Relaxed structures from a DFT study of Sn on Si's site at the Frank partial of interstitial type in Si (Fd-3m)

They can include metastable forms and reference structures, such as a clean host or a free molecule. Learned potentials proposed many of the starting structures, and made any amorphous part.

The defect in the dipole's cell (Si623Sn, charge -2), relaxed in r2SCAN:
624
Lattice="20.0514 -20.3168 -0.0005 20.2121 20.3168 -0.0013 0 0 15.3992" pbc="T T T"
Si 25.349 -12.393 0.02
Si 18.627 -9.759 0.018
Si 14.095 -9.145 0.003
Si 20.877 -9.019 0.039
Si 14.126 -6.755 0.043
Si 25.559 6.779 0.04
Si 18.806 9.02 0.038
Si 25.592 9.169 0.002
Si 21.057 9.766 0.016
Si 14.341 12.401 0.02
Si 25.366 -10.05 0.058
Si 27.652 -9.52 0.103
Si 27.651 -7.139 0.118
Si 20.901 -6.67 0.079
Si 29.919 -6.561 0.132
Si 23.178 -5.992 0.099
Si 16.357 -5.889 0.066
Si 23.216 -3.623 0.138
Si 16.378 -3.511 0.118
Si 11.805 -2.802 0.12
Si 18.652 -2.737 0.128
Si 21.029 2.745 0.127
Si 27.893 3.005 0.099
Si 23.303 3.525 0.115
Si 16.45 3.608 0.14
Si 23.328 5.904 0.065
Si 16.496 5.983 0.1
Si 9.774 6.563 0.132
Si 18.776 6.669 0.078
Si 12.039 7.144 0.12
Si 12.039 9.525 0.103
Si 14.324 10.058 0.058
Si 29.942 -4.166 0.178
Si 25.495 -2.926 0.162
Si 18.701 -0.365 0.193
Si 20.971 0.374 0.191
Si 14.165 2.9 0.168
Si 9.754 4.167 0.177
Si 25.351 -0.532 0.261
Si 14.175 0.482 0.281
Si 11.919 -0.29 0.425
Sn 27.773 0.343 0.459
Si 8.305 -1.34 1.472
Si 31.369 1.336 1.472
Si 6.018 -1.139 1.597
Si 33.662 1.15 1.596
Si 19.745 -19.146 1.749
Si 35.857 -1.944 1.737
Si 33.75 -1.113 1.659
Si 5.954 1.123 1.654
Si 3.845 1.954 1.738
Si 37.81 1.983 1.732
Si 22.094 18.346 1.73
Si 19.947 19.158 1.749
Si 17.547 -15.99 1.835
Si 6.407 -4.775 1.839
Si 8.522 -3.636 1.842
Si 31.17 3.642 1.84
Si 33.284 4.788 1.84
Si 22.144 16.003 1.833
Si 24.112 -16.062 1.868
Si 19.744 -15.202 1.853
Si 26.436 -13.252 1.944
Si 13.051 -13.199 1.869
Si 19.738 -12.87 1.897
Si 15.236 -12.223 1.888
Si 21.975 -12.146 1.919
Si 15.248 -9.863 1.926
Si 10.794 -9.56 1.893
Si 17.479 -9.015 1.946
Si 10.867 -7.189 1.888
Si 33.336 -4.731 1.898
Si 35.632 -4.245 1.868
Si 6.357 4.739 1.897
Si 28.82 7.218 1.891
Si 22.206 9.026 1.945
Si 28.891 9.587 1.894
Si 24.437 9.88 1.924
Si 17.715 12.154 1.918
Si 24.452 12.239 1.885
Si 19.952 12.88 1.895
Si 26.638 13.214 1.865
Si 13.256 13.259 1.945
Si 19.948 15.213 1.852
Si 28.737 -10.439 2.031
Si 21.997 -9.81 1.961
Si 24.275 -9.186 1.986
Si 31.004 -7.496 2.041
Si 24.299 -6.824 2.021
Si 17.503 -6.653 1.988
Si 26.582 -6.204 2.046
Si 12.972 -6.012 1.972
Si 19.766 -5.885 2.008
Si 12.974 -3.582 2.036
Si 19.8 -3.521 2.05
Si 24.461 2.738 2.042
Si 19.88 3.529 2.049
Si 26.706 3.639 2.046
Si 19.918 5.892 2.006
Si 26.704 6.057 1.984
Si 13.107 6.21 2.048
Si 22.18 6.663 1.987
Si 15.388 6.829 2.022
Si 8.689 7.498 2.042
Si 15.414 9.192 1.985
Si 17.691 9.819 1.96
Si 10.954 10.443 2.031
Si 26.616 -3.796 2.085
Si 22.085 -2.795 2.069
Si 15.226 -2.725 2.05
Si 22.089 -0.417 2.137
Si 17.565 0.426 2.126
Si 17.593 2.801 2.068
Si 10.79 3.158 2.137
Si 13.068 3.804 2.083
Si 28.909 -3.19 2.162
Si 15.304 -0.332 2.178
Si 24.343 0.34 2.188
Si 10.879 0.721 2.425
Si 28.888 -0.791 2.569
Si 8.829 -0.068 3.334
Si 30.914 0.08 3.371
Si 5.043 -1.933 3.544
Si 34.644 1.945 3.543
Si 32.57 -1.59 3.589
Si 2.888 -1.162 3.646
Si 36.8 1.175 3.644
Si 7.155 1.595 3.574
Si 20.759 -18.343 3.678
Si 36.85 -1.14 3.664
Si 2.845 1.152 3.662
Si 18.935 18.355 3.679
Si 20.823 -16 3.773
Si 23.041 -15.263 3.796
Si 16.449 -15.222 3.766
Si 16.407 -12.898 3.809
Si 23.069 -12.949 3.841
Si 18.623 -12.097 3.826
Si 11.94 -10.222 3.818
Si 9.717 -6.536 3.803
Si 5.201 -4.223 3.755
Si 9.747 -4.151 3.79
Si 32.253 -3.873 3.821
Si 7.441 3.881 3.818
Si 29.946 4.168 3.787
Si 34.491 4.237 3.754
Si 29.972 6.555 3.802
Si 32.093 7.732 3.796
Si 27.745 10.244 3.819
Si 21.066 12.108 3.824
Si 27.807 12.605 3.796
Si 23.283 12.913 3.807
Si 16.622 12.959 3.84
Si 23.243 15.236 3.764
Si 16.652 15.273 3.796
Si 18.87 16.011 3.772
Si 25.35 -12.394 3.87
Si 25.366 -10.051 3.908
Si 18.63 -9.755 3.868
Si 14.092 -9.148 3.854
Si 20.882 -9.012 3.889
Si 14.125 -6.757 3.894
Si 20.91 -6.661 3.928
Si 23.19 -5.976 3.949
Si 16.356 -5.89 3.917
Si 23.327 5.902 3.916
Si 16.496 5.983 3.95
Si 18.776 6.669 3.928
Si 25.552 6.79 3.902
Si 18.806 9.02 3.888
Si 25.589 9.176 3.858
Si 21.057 9.766 3.867
Si 14.324 10.057 3.908
Si 14.342 12.401 3.871
Si 27.652 -9.521 3.952
Si 27.653 -7.139 3.969
Si 29.924 -6.574 3.989
Si 29.944 -4.186 4.043
Si 23.233 -3.601 3.989
Si 16.377 -3.512 3.969
Si 25.52 -2.894 4.018
Si 11.805 -2.801 3.971
Si 18.65 -2.737 3.979
Si 18.694 -0.366 4.048
Si 21.031 2.746 3.978
Si 27.888 2.817 3.965
Si 14.165 2.9 4.018
Si 23.308 3.521 3.964
Si 16.45 3.608 3.99
Si 9.754 4.167 4.027
Si 9.774 6.563 3.982
Si 12.039 7.144 3.969
Si 12.039 9.525 3.953
Si 25.511 -0.476 4.125
Si 20.96 0.375 4.051
Si 14.175 0.482 4.131
Si 11.919 -0.29 4.275
Si 27.771 0.294 4.311
Si 8.305 -1.34 5.322
Si 31.406 1.358 5.344
Si 6.018 -1.138 5.446
Si 33.755 -1.111 5.521
Si 5.954 1.123 5.504
Si 33.69 1.151 5.458
Si 19.744 -19.145 5.598
Si 35.861 -1.945 5.595
Si 3.845 1.954 5.587
Si 37.808 1.984 5.58
Si 22.094 18.347 5.58
Si 19.947 19.159 5.6
Si 24.113 -16.062 5.717
Si 17.547 -15.99 5.685
Si 19.744 -15.201 5.703
Si 13.052 -13.197 5.718
Si 19.738 -12.869 5.747
Si 15.237 -12.221 5.738
Si 10.793 -9.563 5.741
Si 10.867 -7.192 5.737
Si 6.407 -4.774 5.69
Si 33.337 -4.732 5.748
Si 35.634 -4.246 5.719
Si 8.522 -3.635 5.691
Si 31.171 3.655 5.69
Si 6.357 4.739 5.747
Si 33.286 4.792 5.689
Si 28.819 7.207 5.735
Si 28.893 9.579 5.74
Si 24.451 12.241 5.738
Si 19.952 12.881 5.745
Si 26.637 13.216 5.716
Si 19.948 15.213 5.701
Si 22.144 16.004 5.682
Si 26.436 -13.252 5.794
Si 21.976 -12.144 5.769
Si 15.249 -9.862 5.775
Si 21.999 -9.809 5.81
Si 24.276 -9.184 5.835
Si 17.481 -9.014 5.796
Si 17.506 -6.651 5.837
Si 12.971 -6.012 5.822
Si 26.714 6.027 5.818
Si 22.179 6.662 5.837
Si 22.206 9.025 5.795
Si 15.414 9.192 5.835
Si 17.69 9.819 5.81
Si 24.435 9.883 5.778
Si 17.715 12.154 5.768
Si 13.257 13.259 5.796
Si 28.738 -10.44 5.881
Si 31.006 -7.502 5.896
Si 24.301 -6.82 5.871
Si 26.584 -6.203 5.896
Si 19.769 -5.883 5.857
Si 26.621 -3.796 5.933
Si 12.974 -3.583 5.886
Si 19.804 -3.519 5.899
Si 22.09 -2.793 5.917
Si 15.225 -2.725 5.901
Si 24.46 2.735 5.896
Si 17.594 2.802 5.918
Si 19.881 3.529 5.899
Si 26.713 3.595 5.88
Si 13.068 3.804 5.933
Si 19.917 5.892 5.857
Si 13.107 6.209 5.897
Si 15.387 6.829 5.871
Si 8.689 7.498 5.891
Si 10.956 10.439 5.884
Si 28.901 -3.15 5.989
Si 22.115 -0.417 5.973
Si 15.301 -0.332 6.03
Si 24.38 0.341 6.023
Si 17.561 0.426 5.979
Si 10.79 3.158 5.986
Si 28.81 -0.708 6.297
Si 10.878 0.722 6.274
Si 8.829 -0.068 7.184
Si 30.864 0.082 7.195
Si 5.043 -1.932 7.394
Si 32.538 -1.584 7.431
Si 7.154 1.595 7.423
Si 34.658 1.949 7.403
Si 20.759 -18.342 7.528
Si 2.889 -1.162 7.495
Si 36.854 -1.14 7.519
Si 2.845 1.152 7.511
Si 36.811 1.175 7.499
Si 18.938 18.354 7.532
Si 20.824 -15.999 7.623
Si 23.041 -15.263 7.645
Si 16.45 -15.22 7.616
Si 5.2 -4.221 7.605
Si 9.747 -4.152 7.639
Si 29.942 4.169 7.638
Si 34.492 4.239 7.605
Si 29.97 6.555 7.65
Si 32.091 7.732 7.645
Si 27.809 12.601 7.644
Si 23.241 15.239 7.613
Si 16.653 15.272 7.647
Si 18.871 16.011 7.623
Si 16.408 -12.897 7.658
Si 23.069 -12.949 7.69
Si 25.35 -12.393 7.719
Si 18.625 -12.096 7.675
Si 11.94 -10.222 7.666
Si 18.631 -9.754 7.717
Si 14.092 -9.148 7.702
Si 20.883 -9.011 7.738
Si 14.126 -6.757 7.742
Si 9.717 -6.537 7.651
Si 32.251 -3.871 7.668
Si 7.441 3.881 7.668
Si 25.561 6.77 7.74
Si 18.805 9.021 7.738
Si 25.594 9.163 7.701
Si 21.056 9.766 7.716
Si 27.746 10.239 7.665
Si 21.065 12.108 7.674
Si 14.343 12.4 7.721
Si 23.28 12.917 7.656
Si 16.623 12.958 7.691
Si 25.367 -10.049 7.757
Si 27.652 -9.52 7.802
Si 27.652 -7.139 7.818
Si 20.912 -6.66 7.778
Si 29.918 -6.558 7.83
Si 23.192 -5.974 7.799
Si 16.357 -5.89 7.765
Si 23.236 -3.599 7.839
Si 16.378 -3.511 7.818
Si 11.804 -2.801 7.82
Si 18.653 -2.736 7.828
Si 21.032 2.745 7.827
Si 27.883 2.816 7.817
Si 23.308 3.52 7.815
Si 16.45 3.609 7.839
Si 23.329 5.899 7.765
Si 16.495 5.983 7.799
Si 9.774 6.562 7.831
Si 18.774 6.67 7.778
Si 12.04 7.141 7.819
Si 12.041 9.52 7.803
Si 14.325 10.057 7.759
Si 29.938 -4.161 7.876
Si 25.522 -2.891 7.866
Si 18.705 -0.365 7.892
Si 20.978 0.374 7.891
Si 14.164 2.9 7.868
Si 9.754 4.166 7.876
Si 25.508 -0.472 7.978
Si 14.171 0.482 7.981
Si 11.916 -0.29 8.124
Si 27.765 0.302 8.131
Si 8.306 -1.34 9.171
Si 31.388 1.355 9.177
Si 6.019 -1.138 9.296
Si 33.675 1.151 9.3
Si 35.845 -1.943 9.44
Si 33.734 -1.112 9.363
Si 5.954 1.123 9.354
Si 3.844 1.954 9.437
Si 37.816 1.985 9.433
Si 22.097 18.346 9.431
Si 19.749 -19.146 9.45
Si 17.549 -15.989 9.534
Si 6.407 -4.774 9.538
Si 8.522 -3.635 9.54
Si 31.17 3.653 9.538
Si 33.285 4.793 9.537
Si 22.144 16.004 9.533
Si 19.951 19.159 9.45
Si 24.112 -16.062 9.567
Si 19.745 -15.2 9.552
Si 26.436 -13.252 9.643
Si 13.051 -13.196 9.566
Si 19.739 -12.869 9.596
Si 15.237 -12.221 9.586
Si 21.976 -12.144 9.618
Si 15.249 -9.861 9.624
Si 10.793 -9.562 9.589
Si 17.481 -9.014 9.645
Si 10.867 -7.191 9.585
Si 33.336 -4.73 9.596
Si 35.632 -4.245 9.567
Si 6.357 4.739 9.597
Si 28.818 7.209 9.584
Si 22.206 9.026 9.643
Si 28.893 9.58 9.588
Si 24.435 9.883 9.618
Si 17.715 12.154 9.619
Si 24.451 12.241 9.582
Si 19.952 12.88 9.595
Si 26.637 13.215 9.562
Si 13.255 13.26 9.644
Si 19.948 15.212 9.552
Si 28.737 -10.441 9.73
Si 21.999 -9.809 9.66
Si 24.276 -9.184 9.684
Si 31.004 -7.502 9.735
Si 24.301 -6.821 9.72
Si 17.506 -6.651 9.686
Si 26.583 -6.204 9.746
Si 12.971 -6.012 9.67
Si 19.768 -5.883 9.706
Si 12.974 -3.582 9.735
Si 19.803 -3.52 9.748
Si 15.225 -2.725 9.749
Si 24.46 2.734 9.749
Si 19.88 3.529 9.747
Si 26.714 3.595 9.733
Si 19.916 5.893 9.705
Si 26.714 6.027 9.669
Si 13.107 6.209 9.748
Si 22.179 6.662 9.684
Si 15.387 6.829 9.722
Si 8.689 7.497 9.741
Si 15.414 9.192 9.685
Si 17.69 9.818 9.66
Si 10.955 10.439 9.728
Si 26.622 -3.796 9.78
Si 28.902 -3.152 9.834
Si 22.09 -2.793 9.766
Si 22.114 -0.418 9.824
Si 17.561 0.426 9.82
Si 17.593 2.801 9.766
Si 10.79 3.158 9.836
Si 13.068 3.804 9.784
Si 15.301 -0.332 9.876
Si 24.379 0.341 9.877
Si 28.813 -0.708 10.11
Si 10.879 0.721 10.125
Si 8.829 -0.068 11.034
Si 30.858 0.089 11.04
Si 5.045 -1.933 11.244
Si 34.651 1.949 11.244
Si 32.529 -1.581 11.281
Si 2.891 -1.162 11.346
Si 36.805 1.175 11.345
Si 7.154 1.595 11.273
Si 20.761 -18.343 11.38
Si 36.849 -1.14 11.361
Si 2.846 1.152 11.363
Si 18.934 18.355 11.378
Si 20.823 -15.999 11.473
Si 23.041 -15.263 11.495
Si 16.452 -15.22 11.464
Si 16.408 -12.897 11.507
Si 23.068 -12.95 11.54
Si 18.625 -12.096 11.525
Si 11.94 -10.22 11.515
Si 9.717 -6.536 11.5
Si 5.202 -4.223 11.454
Si 9.747 -4.151 11.488
Si 32.25 -3.871 11.517
Si 7.441 3.881 11.518
Si 29.945 4.173 11.485
Si 34.494 4.24 11.451
Si 29.972 6.559 11.498
Si 32.093 7.735 11.493
Si 25.589 9.176 11.544
Si 27.745 10.244 11.511
Si 21.067 12.108 11.524
Si 27.808 12.605 11.492
Si 23.283 12.912 11.505
Si 16.622 12.959 11.54
Si 23.243 15.235 11.463
Si 16.652 15.273 11.495
Si 18.869 16.011 11.472
Si 25.349 -12.394 11.569
Si 25.365 -10.052 11.607
Si 18.631 -9.755 11.566
Si 14.092 -9.147 11.551
Si 20.882 -9.012 11.588
Si 14.125 -6.757 11.591
Si 20.91 -6.661 11.627
Si 23.19 -5.977 11.648
Si 16.357 -5.89 11.614
Si 23.326 5.903 11.613
Si 16.496 5.983 11.649
Si 18.776 6.669 11.627
Si 25.552 6.79 11.578
Si 18.806 9.02 11.588
Si 21.057 9.766 11.565
Si 14.324 10.057 11.608
Si 14.342 12.4 11.569
Si 27.651 -9.523 11.651
Si 27.65 -7.143 11.666
Si 29.92 -6.574 11.671
Si 29.941 -4.188 11.711
Si 23.234 -3.602 11.688
Si 16.377 -3.512 11.666
Si 25.52 -2.896 11.714
Si 11.805 -2.801 11.669
Si 18.65 -2.737 11.676
Si 18.693 -0.366 11.737
Si 20.959 0.374 11.73
Si 21.029 2.746 11.675
Si 27.888 2.818 11.669
Si 14.165 2.9 11.718
Si 23.305 3.523 11.664
Si 16.45 3.608 11.689
Si 9.754 4.167 11.726
Si 9.773 6.563 11.681
Si 12.039 7.145 11.669
Si 12.039 9.526 11.652
Si 25.511 -0.477 11.829
Si 14.175 0.482 11.83
Si 11.919 -0.29 11.974
Si 27.775 0.289 11.955
Si 8.306 -1.34 13.022
Si 31.389 1.369 13.025
Si 6.019 -1.139 13.147
Si 33.675 1.155 13.147
Si 33.74 -1.109 13.205
Si 5.955 1.123 13.204
Si 19.744 -19.146 13.299
Si 35.849 -1.943 13.286
Si 3.846 1.954 13.288
Si 37.809 1.983 13.281
Si 22.095 18.346 13.279
Si 19.949 19.158 13.297
Si 24.112 -16.062 13.417
Si 17.546 -15.99 13.384
Si 19.743 -15.202 13.402
Si 13.054 -13.192 13.414
Si 19.737 -12.87 13.446
Si 15.239 -12.219 13.436
Si 10.794 -9.56 13.438
Si 10.866 -7.189 13.435
Si 6.407 -4.775 13.389
Si 33.335 -4.732 13.444
Si 35.631 -4.244 13.417
Si 8.523 -3.636 13.39
Si 31.178 3.667 13.384
Si 6.357 4.74 13.447
Si 33.293 4.798 13.385
Si 28.82 7.218 13.43
Si 28.891 9.587 13.436
Si 24.452 12.239 13.435
Si 19.952 12.88 13.445
Si 26.638 13.214 13.414
Si 19.948 15.212 13.401
Si 22.144 16.003 13.382
Si 26.436 -13.252 13.494
Si 21.974 -12.147 13.468
Si 15.249 -9.86 13.473
Si 21.996 -9.812 13.51
Si 24.273 -9.189 13.534
Si 17.48 -9.014 13.495
Si 17.504 -6.652 13.535
Si 12.972 -6.012 13.52
Si 26.703 6.058 13.501
Si 22.18 6.663 13.535
Si 22.206 9.026 13.494
Si 15.414 9.192 13.535
Si 17.691 9.818 13.51
Si 24.437 9.88 13.472
Si 17.715 12.154 13.467
Si 13.255 13.259 13.493
Si 28.737 -10.44 13.58
Si 31.002 -7.495 13.589
Si 24.296 -6.827 13.57
Si 26.578 -6.211 13.595
Si 19.766 -5.885 13.555
Si 26.617 -3.806 13.626
Si 12.974 -3.582 13.585
Si 19.8 -3.522 13.597
Si 22.085 -2.797 13.614
Si 15.226 -2.725 13.599
Si 24.455 2.74 13.598
Si 17.593 2.801 13.617
Si 19.879 3.529 13.597
Si 26.699 3.641 13.555
Si 13.068 3.804 13.633
Si 19.917 5.892 13.556
Si 13.107 6.21 13.597
Si 15.388 6.829 13.571
Si 8.689 7.498 13.591
Si 10.954 10.444 13.581
Si 28.907 -3.197 13.664
Si 22.086 -0.419 13.658
Si 15.303 -0.332 13.727
Si 24.336 0.341 13.7
Si 17.565 0.426 13.674
Si 10.79 3.158 13.686
Si 28.894 -0.793 13.848
Si 10.88 0.721 13.974
Si 8.83 -0.068 14.884
Si 30.874 0.06 14.861
Si 5.043 -1.933 15.094
Si 32.551 -1.59 15.129
Si 7.155 1.595 15.124
Si 34.647 1.946 15.097
Si 20.759 -18.343 15.228
Si 2.889 -1.163 15.195
Si 36.851 -1.14 15.209
Si 2.845 1.152 15.212
Si 36.802 1.175 15.196
Si 18.936 18.355 15.226
Si 20.822 -15.999 15.323
Si 23.04 -15.263 15.345
Si 16.448 -15.223 15.315
Si 5.201 -4.223 15.304
Si 9.747 -4.152 15.339
Si 29.978 4.227 15.334
Si 34.49 4.237 15.304
Si 32.103 7.747 15.345
Si 27.808 12.603 15.344
Si 23.243 15.236 15.313
Si 16.651 15.273 15.345
Si 18.869 16.011 15.321
Si 16.405 -12.899 15.358
Si 23.068 -12.949 15.39
Si 18.622 -12.099 15.375
Si 11.942 -10.212 15.366
Si 9.717 -6.537 15.351
Si 32.254 -3.875 15.367
Si 7.441 3.881 15.368
Si 29.981 6.594 15.351
Si 27.747 10.241 15.365
Si 21.066 12.108 15.373
Si 23.283 12.913 15.356
Si 16.622 12.959 15.389
